Relaxed structures: NbV2

One point defect at a time was put into NbV2: Nb-on-V antisite; Nb vacancy; H interstitial. The perfect cell has 24 atoms. Its lattice was held, and the atoms relaxed.

NbV2 (Fd-3m), relaxed in r2SCAN+SOC:
{"group": "Fd-3m", "origin": 2, "cell": {"a": 7.124}, "sites": [["Nb", "8a", 0.125, 0.125, 0.125], ["V", "16d", 0, 0, 0.5]]}

A neutral Nb-on-V antisite in NbV2 (Fd-3m), 24-atom cell, relaxed in r2SCAN:
{"group": "R-3m", "cell": {"a": 10.078, "c": 12.343}, "sites": [["Nb", "3b", 0, 0, 0.5], ["Nb", "6c", 0, 0, 0.125], ["Nb", "18h", 0.003, 0.5015, 0.8755], ["V", "9d", 0, 0.5, 0.5], ["V", "18f", 0, 0.2483, 0], ["V", "18h", 0.0852, 0.1705, 0.6706]]}

A neutral Nb-on-V antisite in NbV2 (Fd-3m), 24-atom cell, relaxed in PBEsol:
{"group": "R-3m", "cell": {"a": 9.998, "c": 12.245}, "sites": [["Nb", "3b", 0, 0, 0.5], ["Nb", "6c", 0, 0, 0.1249], ["Nb", "18h", 0.0029, 0.5014, 0.8754], ["V", "9d", 0, 0.5, 0.5], ["V", "18f", 0, 0.2484, 0], ["V", "18h", 0.0852, 0.1704, 0.6706]]}

A neutral Nb-on-V antisite in NbV2 (Fd-3m), 24-atom cell, relaxed in r2SCAN+SOC:
{"group": "R-3m", "cell": {"a": 10.074, "c": 12.339}, "sites": [["Nb", "3b", 0, 0, 0.5], ["Nb", "6c", 0, 0, 0.125], ["Nb", "18h", 0.0031, 0.5015, 0.8755], ["V", "9d", 0, 0.5, 0.5], ["V", "18f", 0, 0.2483, 0], ["V", "18h", 0.0852, 0.1703, 0.6707]]}

A neutral Nb vacancy in NbV2 (Fd-3m), 24-atom cell, relaxed in r2SCAN:
{"group": "P-43m", "cell": {"a": 7.126}, "sites": [["Nb", "3c", 0, 0.5, 0.5], ["Nb", "4e", 0.2554, 0.2554, 0.2554], ["V", "4e", 0.3742, 0.3742, 0.6258], ["V", "12i", 0.1277, 0.1277, 0.6196]]}

A neutral Nb vacancy in NbV2 (Fd-3m), 24-atom cell, relaxed in PBEsol:
{"group": "P-43m", "cell": {"a": 7.069}, "sites": [["Nb", "3c", 0, 0.5, 0.5], ["Nb", "4e", 0.2551, 0.2551, 0.2551], ["V", "4e", 0.3739, 0.3739, 0.6261], ["V", "12i", 0.1262, 0.1262, 0.6222]]}

A neutral Nb vacancy in NbV2 (Fd-3m), 24-atom cell, relaxed in r2SCAN+SOC:
{"group": "P-43m", "cell": {"a": 7.124}, "sites": [["Nb", "3c", 0, 0.5, 0.5], ["Nb", "4e", 0.2555, 0.2555, 0.2555], ["V", "4e", 0.3742, 0.3742, 0.6258], ["V", "12i", 0.1277, 0.1277, 0.6196]]}

A neutral H interstitial in NbV2 (Fd-3m), 24-atom cell, relaxed in r2SCAN:
25
Lattice="0 -7.1263 0 -7.1263 0 0 0 0 -7.1263" pbc="T T T"
V -4.463 -4.463 -6.264
V -6.231 -6.231 -6.244
V -2.667 -2.667 -6.221
V -0.882 -0.882 -6.238
Nb -1.781 -5.344 -5.343
Nb -5.344 -1.781 -5.343
V -4.456 -6.234 -4.467
V -6.234 -4.456 -4.467
V -0.887 -2.672 -4.458
V -2.672 -0.887 -4.458
Nb -7.119 -7.119 -3.568
Nb -3.582 -3.582 -3.616
V -2.663 -6.241 -2.679
V -0.875 -4.46 -2.673
V -6.241 -2.663 -2.679
V -4.46 -0.875 -2.673
H -3.077 -3.077 -1.852
Nb -5.349 -5.349 -1.799
Nb -1.738 -1.738 -1.777
V -0.875 -6.226 -0.89
V -2.673 -4.501 -0.859
V -4.501 -2.673 -0.859
V -6.226 -0.875 -0.89
Nb -0.007 -3.556 -0.002
Nb -3.556 -0.007 -0.002

A neutral H interstitial in NbV2 (Fd-3m), 24-atom cell, relaxed in PBEsol:
25
Lattice="0 -7.0694 0 -7.0694 0 0 0 0 -7.0694" pbc="T T T"
V -6.182 -6.182 -6.192
V -4.429 -4.429 -6.213
V -2.646 -2.646 -6.176
V -0.875 -0.875 -6.187
Nb -1.767 -5.303 -5.3
Nb -5.303 -1.767 -5.3
V -4.42 -6.186 -4.431
V -6.186 -4.42 -4.431
V -0.881 -2.651 -4.423
V -2.651 -0.881 -4.423
Nb -3.555 -3.555 -3.594
Nb -7.062 -7.062 -3.539
V -2.644 -6.19 -2.657
V -6.19 -2.644 -2.657
V -0.872 -4.42 -2.648
V -4.42 -0.872 -2.648
Nb -5.304 -5.304 -1.785
H -3.05 -3.05 -1.842
Nb -1.719 -1.719 -1.763
V -0.866 -6.176 -0.883
V -2.652 -4.466 -0.851
V -4.466 -2.652 -0.851
V -6.176 -0.866 -0.883
Nb -0.007 -3.527 -0.002
Nb -3.527 -0.007 -0.002

A neutral H interstitial in NbV2 (Fd-3m), 24-atom cell, relaxed in r2SCAN+SOC:
25
Lattice="0 -7.1237 0 -7.1237 0 0 0 0 -7.1237" pbc="T T T"
V -4.461 -4.461 -6.262
V -6.228 -6.228 -6.242
V -2.665 -2.665 -6.22
V -0.882 -0.882 -6.237
Nb -1.781 -5.343 -5.341
Nb -5.343 -1.781 -5.341
V -4.454 -6.231 -4.464
V -6.231 -4.454 -4.464
V -0.888 -2.671 -4.455
V -2.671 -0.888 -4.455
Nb -7.117 -7.117 -3.566
Nb -3.58 -3.58 -3.616
V -2.663 -6.238 -2.678
V -0.876 -4.458 -2.671
V -6.238 -2.663 -2.678
V -4.458 -0.876 -2.671
H -3.076 -3.076 -1.853
Nb -5.347 -5.347 -1.798
Nb -1.737 -1.737 -1.776
V -0.875 -6.224 -0.89
V -2.672 -4.498 -0.859
V -4.498 -2.672 -0.859
V -6.224 -0.875 -0.89
Nb -0.007 -3.555 -0.002
Nb -3.555 -0.007 -0.002
